Relaxed structures: Fm-3m BaF2(110) on Cmcm CaPtO3(110)

3 cells of BaF2(110) on 2 of CaPtO3(110), with [1-1-2] along [001]; the film is strained by −2.4% and −3.0% in the plane and +2.6% along its normal. The learned potential PET-MAD placed the film on the substrate, for up to three pairs of terminations. DFT then relaxed up to 6 Å on each side of the interface, with the rest of the substrate held and the rest of the film rigid, and the same atoms of each slab alone.

The interface (27 Ba, 32 Ca, 54 F, 96 O and 32 Pt atoms), relaxed in r2SCAN+rVV10:
241
Lattice="0 7.3569 0 -10.3379 0 0 0 0 57.6" pbc="T T F"
O -7.044 3.848 7.156
O -1.875 3.848 7.156
O -7.042 7.208 7.155
O -1.873 7.208 7.155
Ca -5.908 1.849 7.578
Ca -0.739 1.849 7.578
O -9.153 5.524 7.872
O -3.984 5.524 7.872
Pt -8.517 3.723 8.333
Pt -3.348 3.723 8.333
Pt -8.515 7.325 8.331
Pt -3.346 7.325 8.331
O -7.856 1.846 8.629
O -2.688 1.846 8.629
Ca -6.093 5.526 8.601
Ca -0.924 5.526 8.601
O -5.223 0.323 9.374
O -0.054 0.323 9.374
O -5.221 3.361 9.373
O -0.052 3.361 9.373
O -8.089 3.976 10.255
O -2.92 3.976 10.255
O -8.092 7.058 10.253
O -2.923 7.058 10.253
Ca -6.867 1.84 10.616
Ca -1.698 1.84 10.616
O -5.356 5.518 10.927
O -0.187 5.518 10.927
Pt -9.776 3.679 11.289
Pt -4.607 3.679 11.289
Pt -9.777 7.355 11.289
Pt -4.607 7.355 11.289
O -9.006 1.838 11.565
O -3.837 1.838 11.565
Ca -7.371 5.518 11.985
Ca -2.202 5.518 11.985
O -6.296 0.347 12.405
O -1.127 0.347 12.405
O -6.296 3.331 12.405
O -1.127 3.331 12.405
O -9.044 4.026 13.177
O -3.875 4.026 13.177
O -9.044 7.009 13.177
O -3.875 7.009 13.177
Ca -7.898 1.839 13.543
Ca -2.729 1.839 13.543
O -6.342 5.518 14.039
O -1.173 5.518 14.039
Pt -5.563 0 14.288
Pt -0.394 0 14.288
Pt -5.563 3.679 14.288
Pt -0.394 3.679 14.288
O -9.953 1.839 14.536
O -4.784 1.839 14.536
Ca -8.398 5.518 15.033
Ca -3.228 5.518 15.033
O -7.251 0.347 15.398
O -2.082 0.347 15.398
O -7.251 3.331 15.398
O -2.082 3.331 15.398
O -9.999 4.026 16.171
O -4.83 4.026 16.171
O -9.999 7.009 16.171
O -4.83 7.009 16.171
Ca -8.853 1.839 16.536
Ca -3.684 1.839 16.536
O -7.297 5.518 17.033
O -2.128 5.518 17.033
Pt -6.518 0 17.281
Pt -1.349 0 17.281
Pt -6.518 3.679 17.281
Pt -1.349 3.679 17.281
O -5.739 1.839 17.53
O -0.57 1.839 17.53
Ca -9.352 5.518 18.026
Ca -4.184 5.518 18.026
O -8.206 0.347 18.392
O -3.037 0.347 18.392
O -8.206 3.331 18.392
O -3.037 3.331 18.392
O -5.785 4.026 19.164
O -0.616 4.026 19.164
O -5.785 7.009 19.164
O -0.616 7.009 19.164
Ca -9.808 1.839 19.53
Ca -4.639 1.839 19.53
O -8.252 5.518 20.026
O -3.083 5.518 20.026
Pt -7.473 0 20.275
Pt -2.304 0 20.275
Pt -7.473 3.679 20.275
Pt -2.304 3.679 20.275
O -6.694 1.839 20.523
O -1.525 1.839 20.523
Ca -10.307 5.518 21.019
Ca -5.138 5.518 21.019
O -9.161 0.347 21.385
O -3.992 0.347 21.385
O -9.161 3.331 21.385
O -3.992 3.331 21.385
O -6.74 4.026 22.157
O -1.571 4.026 22.157
O -6.74 7.009 22.157
O -1.571 7.009 22.157
Ca -5.594 1.839 22.523
Ca -0.425 1.839 22.523
O -9.207 5.518 23.019
O -4.038 5.518 23.019
Pt -8.428 0 23.268
Pt -3.259 0 23.268
Pt -8.428 3.679 23.268
Pt -3.259 3.679 23.268
O -7.649 1.839 23.516
O -2.48 1.839 23.516
Ca -6.093 5.518 24.013
Ca -0.925 5.518 24.013
O -10.116 0.347 24.378
O -4.947 0.347 24.378
O -10.116 3.331 24.378
O -4.947 3.331 24.378
O -2.534 4.027 25.148
O -7.682 7.028 25.15
O -2.509 7.014 25.139
O -7.722 4.026 25.159
Ca -6.583 1.863 25.539
Ca -1.399 1.858 25.516
O -10.172 5.517 26.008
O -4.992 5.526 26.001
Pt -9.369 0 26.248
Pt -4.185 0.003 26.241
Pt -9.403 3.681 26.275
Pt -4.213 3.691 26.256
O -3.431 1.85 26.526
O -8.615 1.846 26.569
Ca -7.088 5.512 26.985
Ca -1.913 5.512 27.029
O -5.826 0.343 27.31
O -0.705 0.276 27.288
O -0.734 3.316 27.431
O -5.877 3.355 27.396
O -8.685 4.066 28.123
O -3.462 4.051 28.11
O -8.651 7.07 28.136
O -3.469 7.06 28.124
Ca -2.465 1.917 28.61
Ca -7.662 1.929 28.719
O -5.944 5.611 28.916
O -0.81 5.572 29.014
Pt -5.245 0.122 29.192
Pt -0.098 0.117 29.19
Pt -5.197 3.764 29.211
Pt -0.062 3.725 29.263
O -9.723 1.878 29.634
O -4.508 1.915 29.661
Ca -7.885 5.69 30.026
O -6.926 3.561 30.125
Ca -2.804 5.504 30.127
O -1.66 0.296 30.306
O -6.725 0.371 30.343
O -1.75 3.44 30.296
F -4.509 4.218 31.139
F -9.56 4.331 31.054
Ba -2.924 1.807 32.005
F -7.832 5.904 32.423
F -2.645 6.002 32.427
Ba -6.885 3.383 32.534
Ba -0.09 6.318 32.6
F -0.481 1.413 32.769
F -5.236 1.694 33.23
F -5.919 4.747 34.612
Ba -6.681 7.294 34.603
F -2.513 2.41 34.685
F -0.666 4.887 34.687
F -7.74 2.382 34.798
Ba -3.323 4.878 34.767
F -9.365 7.273 34.798
Ba -10.278 2.389 34.97
F -4.188 7.164 35.023
F -7.533 6.117 36.93
F -5.971 1.156 36.974
Ba -3.36 1.169 36.978
Ba -6.73 3.633 36.968
F -4.132 3.679 36.99
F -2.413 6.012 36.982
Ba -10.154 6.092 37.021
F -0.735 1.188 37.066
F -9.345 3.633 37.071
Ba -10.189 2.409 39.24
F -7.577 2.44 39.24
F -2.463 2.38 39.24
F -5.909 4.832 39.24
Ba -3.297 4.861 39.24
F -0.685 4.892 39.24
F -9.355 7.284 39.24
Ba -6.743 7.313 39.24
F -4.131 7.344 39.24
F -5.909 1.154 41.472
Ba -3.297 1.183 41.472
F -0.685 1.214 41.473
F -9.355 3.606 41.472
Ba -6.743 3.635 41.472
F -4.131 3.666 41.473
Ba -10.189 6.087 41.472
F -7.577 6.118 41.473
F -2.463 6.058 41.472
Ba -10.189 2.409 43.704
F -7.577 2.44 43.705
F -2.463 2.38 43.705
F -5.909 4.832 43.705
Ba -3.297 4.861 43.704
F -0.685 4.892 43.705
F -9.355 7.284 43.705
Ba -6.743 7.313 43.704
F -4.131 7.344 43.705
Ba -3.297 1.183 45.93
Ba -6.743 3.635 45.93
Ba -10.189 6.087 45.93
F -5.912 1.152 45.956
F -0.681 1.219 45.955
F -9.358 3.604 45.956
F -4.127 3.671 45.955
F -7.573 6.124 45.955
F -2.466 6.056 45.956
Ba -10.189 2.409 48.238
F -2.469 2.373 48.172
F -7.57 2.45 48.175
F -5.915 4.825 48.172
Ba -3.297 4.862 48.238
F -0.678 4.902 48.175
F -9.361 7.277 48.172
Ba -6.743 7.314 48.238
F -4.124 7.355 48.175
Ba -3.297 1.182 50.3
Ba -6.743 3.635 50.3
Ba -10.189 6.087 50.3
F -0.736 1.135 50.374
F -5.858 1.23 50.384
F -4.182 3.587 50.374
F -9.304 3.682 50.384
F -7.628 6.04 50.374
F -2.412 6.134 50.384

The strained slab of Fm-3m BaF2(110) alone (27 Ba and 54 F atoms), relaxed in r2SCAN+rVV10:
81
Lattice="0 7.3569 0 -10.3379 0 0 0 0 32" pbc="T T F"
F -0.74 1.14 7.097
F -5.862 1.235 7.088
F -4.186 3.593 7.097
F -9.308 3.688 7.088
F -7.632 6.045 7.097
F -2.416 6.14 7.088
Ba -3.301 1.188 7.172
Ba -6.747 3.64 7.172
Ba -10.193 6.093 7.172
Ba -10.194 2.415 9.233
Ba -3.302 4.867 9.233
Ba -6.747 7.319 9.233
F -4.128 0.004 9.297
F -2.473 2.378 9.299
F -7.574 2.456 9.297
F -5.919 4.83 9.299
F -0.682 4.908 9.297
F -9.365 7.283 9.299
F -5.916 1.157 11.517
Ba -3.301 1.188 11.541
F -0.685 1.224 11.517
F -9.362 3.609 11.517
Ba -6.747 3.64 11.541
F -4.131 3.676 11.517
Ba -10.193 6.093 11.541
F -7.577 6.129 11.517
F -2.47 6.061 11.517
Ba -10.193 2.414 13.767
F -7.581 2.445 13.768
F -2.467 2.385 13.767
F -5.913 4.837 13.767
Ba -3.301 4.866 13.767
F -0.689 4.897 13.768
F -9.359 7.29 13.767
Ba -6.747 7.319 13.767
F -4.135 7.349 13.768
F -5.913 1.159 16
Ba -3.301 1.188 15.999
F -0.689 1.219 16
F -9.359 3.611 16
Ba -6.747 3.64 15.999
F -4.135 3.671 16
Ba -10.193 6.092 15.999
F -7.581 6.123 16
F -2.467 6.063 16
Ba -10.193 2.414 18.232
F -7.581 2.445 18.232
F -2.467 2.385 18.232
F -5.913 4.837 18.232
Ba -3.301 4.866 18.232
F -0.689 4.897 18.232
F -9.359 7.29 18.232
Ba -6.747 7.319 18.232
F -4.135 7.349 18.232
F -5.916 1.157 20.483
Ba -3.302 1.188 20.457
F -0.685 1.224 20.483
F -9.362 3.609 20.483
Ba -6.747 3.64 20.457
F -4.131 3.676 20.483
Ba -10.194 6.092 20.457
F -7.577 6.129 20.483
F -2.47 6.061 20.483
F -4.128 0.003 22.702
F -2.473 2.378 22.699
F -7.574 2.455 22.702
F -5.919 4.83 22.699
F -0.682 4.908 22.702
F -9.365 7.282 22.699
Ba -10.193 2.414 22.766
Ba -3.302 4.867 22.766
Ba -6.747 7.319 22.766
Ba -3.301 1.187 24.827
Ba -6.747 3.64 24.827
Ba -10.193 6.092 24.827
F -0.74 1.14 24.902
F -5.862 1.235 24.912
F -4.186 3.592 24.902
F -9.308 3.687 24.912
F -7.632 6.045 24.902
F -2.416 6.139 24.912

The interface (27 Ba, 32 Ca, 54 F, 96 O and 32 Pt atoms), relaxed in r2SCAN+rVV10:
241
Lattice="0 7.3569 0 -10.3379 0 0 0 0 57.6" pbc="T T F"
O -9.605 0.928 6.76
O -4.436 0.928 6.76
O -7.191 4.321 7.317
O -2.022 4.321 7.317
Ca -6.016 2.398 7.43
Ca -0.847 2.398 7.43
O -9.485 5.71 8.015
O -4.316 5.71 8.015
Pt -8.913 0.264 8.38
Pt -3.744 0.264 8.38
Pt -8.693 3.95 8.445
Pt -3.524 3.95 8.445
O -7.96 2.01 8.554
O -2.792 2.01 8.554
Ca -6.332 5.598 9.036
Ca -1.163 5.598 9.036
O -5.327 3.416 9.508
O -0.158 3.416 9.508
O -5.32 0.347 9.586
O -0.151 0.347 9.586
O -8.115 3.99 10.349
O -2.946 3.99 10.349
O -8.075 7.033 10.28
O -2.906 7.033 10.28
Ca -6.946 1.832 10.618
Ca -1.777 1.832 10.618
O -5.365 5.515 11.146
O -0.196 5.515 11.146
Pt -9.793 3.674 11.418
Pt -4.623 3.674 11.418
Pt -9.754 7.351 11.428
Pt -4.585 7.351 11.428
O -8.997 1.837 11.654
O -3.828 1.837 11.654
Ca -7.418 5.553 12.127
Ca -2.249 5.553 12.127
O -6.296 0.347 12.521
O -1.127 0.347 12.521
O -6.296 3.331 12.521
O -1.127 3.331 12.521
O -9.044 4.026 13.293
O -3.875 4.026 13.293
O -9.044 7.009 13.293
O -3.875 7.009 13.293
Ca -7.898 1.839 13.659
Ca -2.729 1.839 13.659
O -6.342 5.518 14.155
O -1.173 5.518 14.155
Pt -5.563 0 14.403
Pt -0.394 0 14.403
Pt -5.563 3.679 14.403
Pt -0.394 3.679 14.403
O -9.953 1.839 14.652
O -4.784 1.839 14.652
Ca -8.398 5.518 15.148
Ca -3.228 5.518 15.148
O -7.251 0.347 15.514
O -2.082 0.347 15.514
O -7.251 3.331 15.514
O -2.082 3.331 15.514
O -9.999 4.026 16.286
O -4.83 4.026 16.286
O -9.999 7.009 16.286
O -4.83 7.009 16.286
Ca -8.853 1.839 16.652
Ca -3.684 1.839 16.652
O -7.297 5.518 17.148
O -2.128 5.518 17.148
Pt -6.518 0 17.397
Pt -1.349 0 17.397
Pt -6.518 3.679 17.397
Pt -1.349 3.679 17.397
O -5.739 1.839 17.645
O -0.57 1.839 17.645
Ca -9.352 5.518 18.142
Ca -4.184 5.518 18.142
O -8.206 0.347 18.507
O -3.037 0.347 18.507
O -8.206 3.331 18.507
O -3.037 3.331 18.507
O -5.785 4.026 19.28
O -0.616 4.026 19.28
O -5.785 7.009 19.28
O -0.616 7.009 19.28
Ca -9.808 1.839 19.646
Ca -4.639 1.839 19.646
O -8.252 5.518 20.142
O -3.083 5.518 20.142
Pt -7.473 0 20.39
Pt -2.304 0 20.39
Pt -7.473 3.679 20.39
Pt -2.304 3.679 20.39
O -6.694 1.839 20.639
O -1.525 1.839 20.639
Ca -10.307 5.518 21.135
Ca -5.138 5.518 21.135
O -9.161 0.347 21.501
O -3.992 0.347 21.501
O -9.161 3.331 21.501
O -3.992 3.331 21.501
O -6.74 4.026 22.273
O -1.571 4.026 22.273
O -6.74 7.009 22.273
O -1.571 7.009 22.273
Ca -5.594 1.839 22.639
Ca -0.425 1.839 22.639
O -9.207 5.518 23.135
O -4.038 5.518 23.135
Pt -8.428 0 23.384
Pt -3.259 0 23.384
Pt -8.428 3.679 23.384
Pt -3.259 3.679 23.384
O -7.649 1.839 23.632
O -2.48 1.839 23.632
Ca -6.093 5.518 24.128
Ca -0.925 5.518 24.128
O -10.116 0.347 24.494
O -4.947 0.347 24.494
O -10.116 3.331 24.494
O -4.947 3.331 24.494
O -7.679 4.02 25.262
O -2.514 4.023 25.271
O -7.709 7.009 25.252
O -2.524 7.01 25.257
Ca -6.551 1.808 25.619
Ca -1.387 1.809 25.642
O -10.162 5.525 26.143
O -4.999 5.518 26.151
Pt -4.217 0.007 26.347
Pt -9.393 0.013 26.351
Pt -9.35 3.688 26.354
Pt -4.181 3.684 26.378
O -8.601 1.846 26.598
O -3.422 1.843 26.644
Ca -1.837 5.519 27.244
Ca -7.032 5.494 27.279
O -5.91 0.331 27.456
O -0.713 0.341 27.537
O -5.834 3.358 27.473
O -0.658 3.38 27.466
O -8.6 7.054 28.137
O -8.575 3.955 28.218
O -3.459 7.029 28.155
O -3.453 3.973 28.289
Ca -7.525 1.782 28.62
Ca -2.361 1.763 28.723
Pt -10.263 3.444 29.32
O -5.981 5.333 29.325
O -0.685 5.375 29.275
Pt -5.05 7.107 29.314
Pt -5.193 3.394 29.356
Pt -10.088 7.142 29.403
O -4.394 1.635 29.652
O -9.465 1.691 29.765
O -1.443 3.005 30.425
O -6.692 2.863 30.451
Ca -2.631 4.976 30.549
O -4.173 6.548 30.877
O -9.118 6.606 30.939
Ca -7.714 4.848 30.96
F -3.575 3.79 32.319
Ba -7.947 1.089 32.617
F -8.78 3.662 32.589
F -1.853 5.852 32.641
F -6.994 5.848 32.806
Ba -1.04 3.382 33.036
F -5.475 1.026 33.247
F -0.063 1.137 33.218
Ba -4.452 6.095 33.254
F -7.22 2.304 35.108
Ba -7.964 4.749 35.116
F -8.696 7.203 35.099
Ba -0.983 7.166 35.127
Ba -4.584 2.298 35.2
F -1.983 2.319 35.19
F -0.227 4.673 35.17
F -5.356 4.758 35.283
F -3.571 7.234 35.367
F -0.236 1.008 37.376
Ba -7.969 1.064 37.357
F -5.366 1.114 37.405
F -3.683 3.492 37.441
Ba -1.07 3.498 37.425
F -8.793 3.56 37.391
F -7.132 5.933 37.393
F -1.873 5.971 37.423
Ba -4.505 5.975 37.48
F -7.126 2.257 39.653
Ba -4.514 2.286 39.653
F -1.902 2.317 39.653
Ba -7.96 4.739 39.653
F -0.234 4.71 39.653
F -5.348 4.769 39.653
F -8.794 7.222 39.653
F -3.68 7.162 39.653
Ba -1.068 7.191 39.653
F -0.234 1.031 41.885
Ba -7.96 1.06 41.885
F -5.348 1.091 41.886
F -8.794 3.543 41.886
F -3.68 3.483 41.885
Ba -1.068 3.512 41.885
F -7.126 5.936 41.885
Ba -4.514 5.965 41.885
F -1.902 5.996 41.886
F -7.126 2.257 44.118
Ba -4.514 2.286 44.117
F -1.902 2.317 44.118
Ba -7.96 4.739 44.117
F -0.234 4.71 44.118
F -5.348 4.769 44.118
F -8.794 7.222 44.118
F -3.68 7.162 44.118
Ba -1.068 7.191 44.117
Ba -7.96 1.06 46.343
Ba -1.068 3.513 46.343
Ba -4.514 5.965 46.343
F -0.236 1.029 46.369
F -5.344 1.097 46.368
F -8.79 3.549 46.368
F -3.683 3.482 46.369
F -7.128 5.934 46.369
F -1.897 6.001 46.368
F -7.132 2.25 48.585
F -1.895 2.328 48.588
F -0.24 4.702 48.585
F -5.341 4.78 48.588
F -8.787 7.232 48.588
F -3.686 7.155 48.585
Ba -4.514 2.287 48.651
Ba -7.96 4.739 48.651
Ba -1.068 7.191 48.651
Ba -7.959 1.06 50.712
Ba -1.067 3.512 50.712
Ba -4.513 5.964 50.712
F -5.399 1.012 50.787
F -0.183 1.107 50.797
F -8.845 3.465 50.787
F -3.629 3.559 50.797
F -1.953 5.917 50.787
F -7.074 6.012 50.797
